Relaxed structures: I-42d CuInS2(110) on Fm-3m LaN(100)

2 cells of CuInS2(110) on 6 of LaN(100), with [1-10] along [011]; the film is strained by +1.1% and −3.8% in the plane and +0.9% along its normal. The learned potential PET-MAD placed the film on the substrate, for up to three pairs of terminations. DFT then relaxed up to 6 Å on each side of the interface, with the rest of the substrate held and the rest of the film rigid, and the same atoms of each slab alone.

The interface (24 Cu, 24 In, 54 La, 54 N and 48 S atoms), relaxed in r2SCAN+rVV10:
204
Lattice="7.4812 0 0 0 11.2218 0 0 0 60.48" pbc="T T F"
La 0.002 0.002 7.628
La 3.743 0.002 7.628
La 0.002 3.743 7.628
La 3.743 3.743 7.628
La 0.002 7.484 7.628
La 3.743 7.484 7.628
N 1.864 1.858 7.721
N 5.604 1.858 7.721
N 1.864 5.598 7.721
N 5.604 5.598 7.721
N 1.864 9.339 7.721
N 5.604 9.339 7.721
N 3.737 0.003 10.073
N 7.477 0.003 10.073
N 3.737 3.743 10.073
N 7.477 3.743 10.073
N 3.737 7.484 10.073
N 7.477 7.484 10.073
La 1.873 1.87 10.155
La 5.614 1.87 10.155
La 1.873 5.611 10.155
La 5.614 5.611 10.155
La 1.873 9.352 10.155
La 5.614 9.352 10.155
La 0 0 12.749
La 3.741 0 12.749
N 1.87 1.87 12.749
N 5.611 1.87 12.749
La 0 3.741 12.749
La 3.741 3.741 12.749
N 1.87 5.611 12.749
N 5.611 5.611 12.749
La 0 7.481 12.749
La 3.741 7.481 12.749
N 1.87 9.351 12.749
N 5.611 9.351 12.749
N 0 0 15.394
N 3.741 0 15.394
La 1.87 1.87 15.394
La 5.611 1.87 15.394
N 0 3.741 15.394
N 3.741 3.741 15.394
La 1.87 5.611 15.394
La 5.611 5.611 15.394
N 0 7.481 15.394
N 3.741 7.481 15.394
La 1.87 9.351 15.394
La 5.611 9.351 15.394
La 0 0 18.039
La 3.741 0 18.039
N 1.87 1.87 18.039
N 5.611 1.87 18.039
La 0 3.741 18.039
La 3.741 3.741 18.039
N 1.87 5.611 18.039
N 5.611 5.611 18.039
La 0 7.481 18.039
La 3.741 7.481 18.039
N 1.87 9.351 18.039
N 5.611 9.351 18.039
N 0 0 20.684
N 3.741 0 20.684
La 1.87 1.87 20.684
La 5.611 1.87 20.684
N 0 3.741 20.684
N 3.741 3.741 20.684
La 1.87 5.611 20.684
La 5.611 5.611 20.684
N 0 7.481 20.684
N 3.741 7.481 20.684
La 1.87 9.351 20.684
La 5.611 9.351 20.684
La 0 0 23.329
La 3.741 0 23.329
N 1.87 1.87 23.329
N 5.611 1.87 23.329
La 0 3.741 23.329
La 3.741 3.741 23.329
N 1.87 5.611 23.329
N 5.611 5.611 23.329
La 0 7.481 23.329
La 3.741 7.481 23.329
N 1.87 9.351 23.329
N 5.611 9.351 23.329
La 1.864 5.593 25.946
La 5.602 5.624 25.918
La 5.584 9.35 25.93
La 1.874 9.426 25.912
N 3.688 0.039 26.031
N 3.801 7.425 25.96
N 7.416 7.423 25.981
N 0.069 0.059 26.053
La 1.875 1.841 26.088
La 5.608 1.859 26.087
N 3.778 3.758 26.132
N 7.452 3.768 26.102
N 1.886 9.326 28.252
N 5.654 9.44 28.267
N 1.894 5.544 28.359
N 5.6 1.725 28.501
La 3.609 7.532 28.533
La 0.048 7.583 28.485
La 3.711 3.821 28.648
La 7.444 11.083 28.635
N 1.896 1.768 28.743
La 0.031 3.871 28.664
La 3.805 11.042 28.715
N 5.628 5.77 28.971
Cu 5.712 1.987 30.404
In 1.781 1.784 30.958
In 5.593 6.554 31.038
S 3.868 8.421 31.229
S 0.049 8.294 31.251
S 3.907 2.943 31.427
S 7.325 3.146 31.457
Cu 2.017 7.37 31.725
S 5.524 0.154 32.826
S 1.996 0.103 32.928
Cu 3.8 9.88 32.977
S 1.743 5.674 33.149
In 7.45 9.903 33.122
Cu 7.431 4.277 33.403
S 5.721 5.741 33.375
In 3.751 4.303 33.457
Cu 1.887 1.28 34.9
S 3.823 8.616 34.926
In 5.617 1.363 34.998
S 0.149 2.798 35.063
In 1.856 7.141 35.134
Cu 5.567 7.169 35.142
S 7.348 8.585 35.215
S 3.61 2.768 35.335
S 1.756 0.113 36.929
S 5.497 5.724 36.929
In 0.001 4.261 37.048
Cu 3.735 4.269 37.047
In 3.742 9.871 37.048
Cu 7.476 9.88 37.047
S 5.721 0.121 37.166
S 1.981 5.732 37.166
S 3.853 2.925 38.887
S 0.112 8.536 38.887
In 1.871 1.457 39.005
Cu 5.607 1.462 39.012
Cu 1.866 7.073 39.012
In 5.611 7.068 39.005
S 7.367 2.92 39.125
S 3.626 8.531 39.125
S 5.497 0.113 40.85
S 1.756 5.724 40.85
In 3.742 4.261 40.969
Cu 7.476 4.269 40.967
In 0.001 9.871 40.969
Cu 3.735 9.88 40.967
S 1.981 0.121 41.087
S 5.721 5.732 41.087
S 0.112 2.925 42.808
S 3.853 8.536 42.808
Cu 1.866 1.462 42.933
In 5.611 1.457 42.925
In 1.871 7.068 42.925
Cu 5.607 7.073 42.933
S 3.626 2.92 43.046
S 7.367 8.531 43.046
S 1.756 0.113 44.77
S 5.497 5.724 44.77
In 0.001 4.261 44.889
Cu 3.735 4.269 44.888
In 3.742 9.871 44.889
Cu 7.476 9.88 44.888
S 5.721 0.121 45.007
S 1.981 5.732 45.007
S 3.853 2.925 46.728
S 0.112 8.536 46.728
In 1.871 1.457 46.846
In 5.611 7.068 46.846
Cu 5.607 1.462 46.853
Cu 1.866 7.073 46.853
S 7.367 2.92 46.966
S 3.626 8.531 46.966
S 5.507 0.129 48.685
S 1.766 5.74 48.685
In 3.724 4.248 48.808
Cu 0.004 4.284 48.805
Cu 3.745 9.895 48.805
In 7.464 9.859 48.808
S 1.963 0.116 48.938
S 5.703 5.727 48.938
S 0.197 2.892 50.61
S 3.937 8.503 50.61
In 5.685 1.486 50.77
S 3.614 2.845 50.842
In 1.944 7.097 50.77
S 7.355 8.456 50.842
Cu 1.872 1.258 50.948
Cu 5.612 6.869 50.948
Cu 3.778 4.647 52.106
Cu 0.038 10.258 52.106
In 7.324 4.719 52.191
In 3.583 10.329 52.191
S 5.691 0.136 52.821
S 1.951 5.747 52.821
S 1.669 0.236 52.96
S 5.409 5.847 52.96

The strained slab of I-42d CuInS2(110) alone (24 Cu, 24 In and 48 S atoms), relaxed in r2SCAN+rVV10:
96
Lattice="7.4812 0 0 0 11.2218 0 0 0 35.84" pbc="T T F"
S 7.264 3.042 6.906
S 3.523 8.653 6.906
S 3.82 2.943 7.036
S 0.08 8.554 7.036
In 1.708 1.908 7.648
In 5.448 7.52 7.648
Cu 5.637 1.836 7.746
Cu 1.896 7.447 7.746
Cu 0.001 4.076 8.908
Cu 3.741 9.687 8.909
S 5.477 0.045 9.021
S 1.736 5.656 9.02
In 3.804 4.292 9.096
In 0.063 9.903 9.096
S 2.067 0.088 9.241
S 5.808 5.699 9.24
S 0.099 2.919 10.921
S 3.84 8.53 10.921
In 5.592 1.449 11.061
Cu 1.877 1.468 11.06
In 1.851 7.06 11.061
Cu 5.617 7.079 11.059
S 3.629 2.937 11.182
S 7.37 8.548 11.182
S 1.756 0.112 12.902
S 5.496 5.723 12.902
In 0.001 4.259 13.021
Cu 3.735 4.268 13.02
In 3.741 9.87 13.021
Cu 7.475 9.879 13.02
S 5.721 0.12 13.139
S 1.98 5.731 13.139
S 3.852 2.923 14.86
S 0.112 8.534 14.86
In 1.87 1.456 14.978
Cu 5.606 1.461 14.986
Cu 1.866 7.072 14.986
In 5.611 7.066 14.978
S 7.366 2.918 15.099
S 3.626 8.529 15.099
S 5.496 0.112 16.823
S 1.756 5.723 16.823
In 3.741 4.259 16.942
Cu 7.475 4.268 16.941
In 0.001 9.87 16.942
Cu 3.735 9.879 16.941
S 1.98 0.12 17.06
S 5.721 5.731 17.06
S 0.112 2.923 18.781
S 3.852 8.534 18.781
Cu 1.866 1.461 18.906
In 5.611 1.456 18.899
In 1.87 7.066 18.899
Cu 5.606 7.072 18.906
S 3.626 2.918 19.019
S 7.366 8.529 19.019
S 1.756 0.112 20.743
S 5.496 5.723 20.743
In 0.001 4.259 20.862
Cu 3.735 4.268 20.861
In 3.741 9.87 20.862
Cu 7.475 9.879 20.861
S 5.721 0.12 20.98
S 1.98 5.731 20.98
S 3.852 2.923 22.701
S 0.112 8.534 22.701
In 1.87 1.456 22.819
Cu 5.606 1.461 22.827
Cu 1.866 7.072 22.827
In 5.611 7.066 22.819
S 7.366 2.918 22.94
S 3.626 8.529 22.94
S 5.506 0.128 24.658
S 1.766 5.739 24.658
In 3.723 4.246 24.781
Cu 0.003 4.283 24.778
Cu 3.744 9.894 24.778
In 7.463 9.857 24.781
S 1.962 0.115 24.911
S 5.703 5.726 24.911
S 0.196 2.89 26.584
S 3.937 8.501 26.584
In 5.684 1.485 26.743
In 1.943 7.096 26.743
S 3.614 2.844 26.815
S 7.354 8.454 26.815
Cu 1.871 1.257 26.921
Cu 5.612 6.868 26.921
Cu 3.778 4.646 28.079
Cu 0.037 10.257 28.079
In 7.323 4.717 28.164
In 3.583 10.328 28.164
S 5.691 0.135 28.794
S 1.95 5.746 28.794
S 1.668 0.234 28.933
S 5.409 5.845 28.933
